Relaxed structures from a DFT study of one Na atom on free-standing monolayer 1H-WS2 with O in place of one S of the upper face

They can include metastable forms and reference structures, such as a clean host or a free molecule. Learned potentials proposed many of the starting structures, and made any amorphous part.

A slab (NaOS53W27, net moment 1 μB), relaxed in r2SCAN+rVV10:
82
Lattice="14.2655 8.2362 0 -14.2655 8.2362 0 0 0 17" pbc="T T F"
S 0.002 0.005 6.102
S 1.598 2.749 6.234
S -1.602 2.754 6.237
S -11.09 8.253 6.234
S 11.08 8.25 6.24
S -1.584 13.714 6.24
S 1.579 13.715 6.237
S -4.766 2.755 6.279
S 4.76 2.753 6.277
S -9.506 5.49 6.268
S -6.343 5.497 6.289
S -3.177 5.491 6.284
S -0.002 5.502 6.268
S 3.17 5.493 6.282
S 6.336 5.495 6.287
S 9.5 5.489 6.267
S -7.927 8.242 6.282
S -4.757 8.238 6.293
S -1.59 8.239 6.289
S 1.583 8.238 6.289
S 4.752 8.24 6.293
S 7.92 8.246 6.285
S -6.342 10.983 6.287
S -3.168 10.98 6.286
S -0.002 10.975 6.28
S 3.163 10.983 6.284
S 6.335 10.983 6.289
W -1.534 0.89 7.735
W 1.537 0.892 7.741
W 0 14.705 7.735
W 0.003 3.646 7.8
W 3.16 3.65 7.83
W -6.345 3.665 7.848
W -3.17 3.651 7.833
W 6.338 3.664 7.846
W -11.111 6.422 7.8
W -7.936 6.413 7.841
W -1.588 6.401 7.842
W 1.581 6.401 7.841
W 4.751 6.407 7.85
W 7.928 6.411 7.841
W 11.104 6.414 7.799
W -9.528 9.155 7.83
W -0.003 9.152 7.849
W 9.516 9.163 7.835
W -4.754 11.904 7.841
W -1.577 11.906 7.836
W 1.574 11.91 7.833
W 4.745 11.904 7.841
W -4.757 6.406 7.852
W -6.346 9.154 7.85
W -3.171 9.154 7.852
W 3.165 9.157 7.851
W 6.338 9.156 7.851
O 0.005 0.006 8.839
S -4.749 2.748 9.4
S -1.552 2.684 9.353
S 1.552 2.683 9.356
S 4.743 2.742 9.396
S -9.539 5.51 9.386
S -6.352 5.498 9.407
S -3.166 5.475 9.403
S -0.001 5.463 9.387
S 3.159 5.476 9.401
S 6.342 5.494 9.406
S 9.531 5.508 9.386
S -11.17 8.246 9.355
S -7.948 8.241 9.401
S -4.759 8.239 9.411
S -1.587 8.231 9.408
S 1.581 8.23 9.407
S 4.752 8.239 9.411
S 7.936 8.242 9.402
S 11.159 8.241 9.354
S -6.34 10.989 9.406
S -3.164 10.996 9.403
S 0.001 10.994 9.4
S 3.155 11 9.403
S 6.33 10.99 9.407
S -1.552 13.789 9.356
S 1.544 13.794 9.353
Na 13.58 7.874 10.898

A slab (NaOS53W27, net moment 1 μB), relaxed in r2SCAN+rVV10:
82
Lattice="14.2655 8.2362 0 -14.2655 8.2362 0 0 0 17" pbc="T T F"
S -0.001 0.007 6.103
S -1.601 2.763 6.24
S 1.6 2.763 6.241
S -11.085 8.259 6.237
S 11.083 8.258 6.237
S -1.579 13.725 6.234
S 1.577 13.725 6.234
S -4.765 2.761 6.279
S 4.763 2.762 6.28
S -9.505 5.498 6.268
S -6.341 5.506 6.289
S -3.178 5.502 6.286
S -0.001 5.512 6.268
S 3.176 5.501 6.286
S 6.339 5.506 6.29
S 9.503 5.498 6.268
S -4.757 8.248 6.293
S -1.588 8.249 6.288
S 1.586 8.249 6.288
S 4.755 8.248 6.294
S -7.927 8.253 6.285
S 7.925 8.253 6.285
S -6.339 10.993 6.289
S -3.169 10.992 6.283
S -0.001 10.985 6.277
S 3.167 10.992 6.283
S 6.337 10.993 6.289
W -1.536 0.895 7.735
W 1.534 0.895 7.736
W -0.001 14.707 7.742
W -6.344 3.674 7.849
W -3.173 3.661 7.835
W -0.001 3.66 7.8
W 3.171 3.66 7.836
W 6.342 3.674 7.849
W -11.114 6.422 7.8
W -7.933 6.422 7.842
W -1.584 6.412 7.842
W 1.583 6.412 7.842
W 7.932 6.422 7.842
W 11.112 6.422 7.8
W -9.524 9.166 7.834
W -0.001 9.163 7.846
W 9.522 9.166 7.834
W -4.749 11.914 7.841
W -1.578 11.922 7.831
W 1.576 11.922 7.831
W 4.747 11.914 7.841
W -4.757 6.417 7.852
W 4.756 6.417 7.852
W -6.345 9.164 7.852
W -3.17 9.166 7.85
W 3.168 9.166 7.851
W 6.343 9.164 7.852
O -0.001 0.004 8.839
S -1.555 2.699 9.355
S 1.552 2.697 9.356
S 4.749 2.75 9.401
S -4.751 2.75 9.4
S -9.538 5.517 9.387
S -6.349 5.506 9.408
S -3.167 5.489 9.403
S -0.001 5.476 9.387
S 3.164 5.49 9.403
S 6.347 5.506 9.409
S 9.537 5.517 9.387
S -11.17 8.25 9.353
S -4.756 8.249 9.412
S -1.584 8.244 9.407
S 1.582 8.244 9.407
S 4.754 8.249 9.412
S 11.169 8.25 9.353
S -7.946 8.251 9.404
S 7.944 8.251 9.404
S -6.334 11 9.408
S -3.159 11.01 9.402
S -0.001 11.005 9.396
S 3.157 11.01 9.402
S 6.332 11 9.408
S -1.544 13.798 9.356
S 1.543 13.798 9.356
Na -0.016 0.789 10.897

A slab (NaOS53W27, net moment 1 μB), relaxed in r2SCAN+rVV10:
82
Lattice="14.2655 8.2362 0 -14.2655 8.2362 0 0 0 17" pbc="T T F"
Na -0.001 14.511 5.873
S -0.001 0.022 7.807
S -11.085 8.251 7.948
S 11.082 8.251 7.949
S -1.604 2.745 7.952
S 1.602 2.745 7.952
S -4.766 2.75 7.992
S 4.763 2.751 7.992
S -9.5 5.486 7.984
S -6.34 5.489 8.003
S -3.175 5.486 7.997
S -0.001 5.493 7.982
S 3.173 5.486 7.997
S 6.338 5.489 8.003
S 9.498 5.486 7.984
S -7.922 8.236 7.998
S -4.757 8.231 8.007
S -1.591 8.226 8.001
S 1.589 8.226 8.001
S 4.755 8.231 8.007
S 7.919 8.236 7.998
S -6.341 10.976 8.004
S -3.173 10.97 7.996
S -0.001 10.961 7.984
S 3.171 10.97 7.996
S 6.339 10.976 8.003
S -1.595 13.705 7.965
S 1.593 13.705 7.965
W -3.165 3.645 9.544
W -0.001 3.638 9.515
W 3.163 3.646 9.544
W -11.101 6.425 9.516
W 11.099 6.425 9.517
W -12.726 9.121 9.459
W 12.723 9.121 9.46
W -9.526 9.151 9.544
W 9.523 9.151 9.544
W -1.575 11.887 9.543
W 1.573 11.887 9.543
W -0.001 14.713 9.462
W -7.931 6.405 9.556
W -4.755 6.399 9.566
W -1.586 6.391 9.555
W 1.584 6.391 9.555
W 4.752 6.399 9.566
W 7.929 6.405 9.557
W -6.343 9.149 9.565
W -3.171 9.148 9.564
W -0.001 9.144 9.556
W 3.169 9.148 9.564
W 6.341 9.149 9.565
W -7.925 11.895 9.562
W -4.75 11.898 9.555
W 4.748 11.898 9.555
W 7.923 11.895 9.562
O -0.001 0.005 10.519
S -1.556 2.675 11.07
S 1.554 2.675 11.07
S 4.742 2.737 11.111
S -9.538 5.506 11.102
S -6.348 5.489 11.123
S -3.162 5.467 11.118
S -0.001 5.454 11.102
S 3.16 5.467 11.118
S 6.345 5.489 11.123
S 9.536 5.506 11.102
S -11.168 8.243 11.073
S -7.945 8.236 11.116
S -4.756 8.232 11.126
S -1.584 8.223 11.118
S 1.581 8.223 11.119
S 4.754 8.233 11.127
S 7.943 8.236 11.116
S 11.166 8.244 11.074
S -6.337 10.983 11.122
S -3.158 10.991 11.116
S -0.001 10.985 11.111
S 3.156 10.991 11.116
S 6.335 10.983 11.122
S 9.521 10.973 11.111
S -1.546 13.781 11.059
S 1.544 13.781 11.059

A slab (NaOS53W27, net moment 1 μB), relaxed in r2SCAN+rVV10:
82
Lattice="14.2655 8.2362 0 -14.2655 8.2362 0 0 0 17" pbc="T T F"
Na 0.004 1.982 5.871
S -0.003 16.454 7.813
S -1.612 2.744 7.969
S 1.609 2.746 7.971
S -6.344 5.493 8.005
S -3.18 5.495 8.001
S -0.001 5.497 7.986
S 3.179 5.494 8
S 6.342 5.494 8.006
S -11.087 8.243 7.959
S -7.926 8.238 8.001
S -4.759 8.236 8.01
S -1.589 8.234 8.005
S 1.587 8.235 8.005
S 4.756 8.236 8.01
S 7.924 8.238 8.001
S 11.085 8.244 7.958
S -9.494 10.984 7.994
S -6.336 10.979 8.006
S -3.171 10.977 8
S -0.002 10.968 7.993
S 3.168 10.976 8
S 6.334 10.98 8.006
S 9.492 10.983 7.995
S -4.761 13.721 7.987
S -1.58 13.706 7.953
S 1.578 13.706 7.952
S 4.758 13.721 7.986
W -0.003 3.645 9.525
W -3.179 3.651 9.548
W 3.179 3.652 9.548
W -12.737 9.107 9.469
W 12.732 9.109 9.469
W -9.524 9.154 9.548
W 9.523 9.151 9.548
W -1.578 11.905 9.546
W 1.575 11.905 9.546
W -3.152 14.645 9.52
W 3.148 14.644 9.519
W -0.001 14.688 9.461
W -7.935 6.408 9.559
W -4.76 6.404 9.567
W -1.585 6.397 9.558
W 1.584 6.397 9.558
W 4.757 6.404 9.567
W 7.933 6.409 9.559
W -0.002 9.148 9.562
W -6.345 9.15 9.569
W -3.171 9.152 9.567
W 3.168 9.152 9.567
W 6.343 9.151 9.568
W -7.922 11.897 9.564
W -4.748 11.9 9.559
W 4.746 11.901 9.558
W 7.919 11.897 9.563
O -0.003 16.458 10.527
S -1.56 2.678 11.07
S 1.559 2.679 11.068
S -6.35 5.492 11.125
S -3.168 5.474 11.119
S -0.001 5.458 11.106
S 3.166 5.473 11.12
S 6.348 5.492 11.125
S -11.168 8.238 11.073
S -7.948 8.238 11.12
S -4.758 8.235 11.129
S -1.584 8.228 11.123
S 1.582 8.229 11.123
S 4.755 8.235 11.129
S 7.946 8.238 11.12
S 11.167 8.238 11.074
S -9.518 10.973 11.116
S -6.334 10.986 11.125
S -3.158 10.996 11.119
S -0.002 10.991 11.113
S 3.156 10.996 11.119
S 6.332 10.987 11.125
S 9.516 10.972 11.115
S -4.727 13.74 11.106
S 4.724 13.74 11.105
S -1.541 13.781 11.074
S 1.539 13.782 11.075

A slab (NaOS53W27, net moment 1 μB), relaxed in r2SCAN+rVV10:
82
Lattice="14.2655 8.2362 0 -14.2655 8.2362 0 0 0 17" pbc="T T F"
S 0.003 0.006 6.099
S -1.597 2.747 6.231
S 1.604 2.747 6.231
S -11.083 8.25 6.233
S 11.09 8.25 6.233
S -1.582 13.71 6.236
S 1.589 13.711 6.236
S -4.76 2.75 6.276
S -9.499 5.488 6.266
S -6.337 5.492 6.285
S -3.17 5.489 6.278
S 0.003 5.5 6.262
S 3.177 5.489 6.278
S 6.344 5.493 6.285
S 9.505 5.488 6.265
S -7.922 8.241 6.283
S -4.753 8.237 6.29
S -1.585 8.235 6.284
S 1.592 8.235 6.285
S 4.759 8.237 6.29
S 7.928 8.241 6.283
S -9.499 10.986 6.276
S -6.337 10.98 6.286
S -3.163 10.978 6.281
S 0.003 10.971 6.273
S 3.169 10.978 6.281
S 6.343 10.98 6.286
W -1.533 0.889 7.737
W 1.54 0.889 7.737
W 0.003 14.705 7.726
W -3.159 3.648 7.827
W 0.003 3.644 7.795
W 3.166 3.649 7.827
W -6.338 3.662 7.845
W 6.345 3.662 7.844
W -11.101 6.422 7.797
W -7.928 6.408 7.839
W -4.75 6.403 7.847
W -1.582 6.397 7.836
W 1.589 6.397 7.836
W 4.757 6.403 7.847
W 7.935 6.408 7.839
W 11.107 6.421 7.797
W 0.003 9.149 7.844
W -9.523 9.154 7.832
W -6.339 9.153 7.848
W -3.166 9.152 7.848
W 3.172 9.152 7.848
W 6.346 9.153 7.849
W 9.53 9.154 7.832
W -4.746 11.901 7.839
W -1.57 11.899 7.83
W 1.576 11.899 7.83
W 4.753 11.901 7.839
O 0.003 0.006 8.836
S -1.548 2.682 9.349
S 1.555 2.682 9.349
S -1.549 13.785 9.346
S 1.555 13.785 9.347
S -4.74 2.743 9.395
S 4.746 2.744 9.395
S -9.532 5.507 9.384
S -6.343 5.492 9.405
S -3.158 5.472 9.398
S 0.003 5.461 9.382
S 3.165 5.473 9.398
S 6.35 5.493 9.404
S 9.538 5.507 9.384
S -11.168 8.242 9.357
S -7.939 8.239 9.4
S -4.752 8.236 9.408
S -1.581 8.226 9.403
S 1.588 8.226 9.403
S 4.759 8.236 9.408
S 7.946 8.238 9.4
S 11.175 8.242 9.357
S -6.333 10.986 9.404
S -3.156 10.994 9.399
S 0.003 10.988 9.397
S 3.163 10.993 9.399
S 6.34 10.986 9.405
Na 0.008 15.692 10.901

A slab (NaOS53W27, net moment 1 μB), relaxed in r2SCAN+rVV10:
82
Lattice="14.2655 8.2362 0 -14.2655 8.2362 0 0 0 17" pbc="T T F"
S 0.002 16.468 6.099
S 1.599 2.745 6.233
S -1.602 2.753 6.236
S -11.089 8.247 6.231
S 11.078 8.242 6.236
S -1.581 13.711 6.233
S 1.575 13.711 6.231
S 4.76 2.748 6.276
S -6.343 5.493 6.284
S -3.179 5.488 6.281
S -0.001 5.498 6.265
S 3.171 5.487 6.283
S 6.335 5.49 6.286
S -7.928 8.239 6.278
S -4.757 8.235 6.29
S -1.59 8.236 6.286
S 1.583 8.234 6.285
S 4.752 8.234 6.29
S 7.921 8.24 6.281
S -6.342 10.979 6.285
S -3.169 10.977 6.283
S -0.003 10.971 6.276
S 3.164 10.978 6.278
S 6.334 10.978 6.284
S 9.498 10.986 6.273
S -4.764 13.72 6.265
S 4.76 13.721 6.262
W 1.535 0.885 7.737
W 12.731 9.119 7.726
W -0.002 14.696 7.737
W -3.177 3.648 7.829
W 0.006 3.644 7.797
W 3.161 3.643 7.832
W 6.339 3.659 7.844
W -7.936 6.409 7.836
W -4.758 6.403 7.848
W -1.587 6.398 7.839
W 1.581 6.398 7.839
W 4.752 6.402 7.848
W 7.929 6.407 7.839
W -9.527 9.15 7.827
W -0.002 9.148 7.845
W -6.347 9.15 7.847
W -3.171 9.151 7.848
W 3.165 9.153 7.847
W 6.338 9.15 7.847
W 9.515 9.159 7.83
W -4.753 11.9 7.839
W -1.578 11.908 7.832
W 1.575 11.907 7.827
W 4.744 11.9 7.836
W 7.92 11.896 7.843
W -3.156 14.64 7.797
W 3.153 14.649 7.795
O 0.002 16.468 8.836
S -1.554 2.686 9.346
S -11.17 8.238 9.349
S 11.159 8.234 9.346
S 1.544 13.786 9.349
S 1.549 2.675 9.357
S -6.352 5.494 9.403
S -3.168 5.474 9.399
S -0.001 5.46 9.384
S 3.16 5.473 9.4
S 6.343 5.49 9.404
S -7.949 8.236 9.398
S -4.759 8.235 9.408
S -1.586 8.229 9.404
S 1.58 8.228 9.404
S 4.752 8.235 9.408
S 7.938 8.238 9.399
S -9.521 10.971 9.395
S -6.339 10.985 9.404
S -3.163 10.994 9.4
S 0.001 10.992 9.395
S 3.155 10.997 9.398
S 6.329 10.986 9.403
S 9.513 10.977 9.397
S -4.732 13.739 9.384
S 4.726 13.74 9.382
S -1.545 13.789 9.357
Na 13.586 8.624 10.901
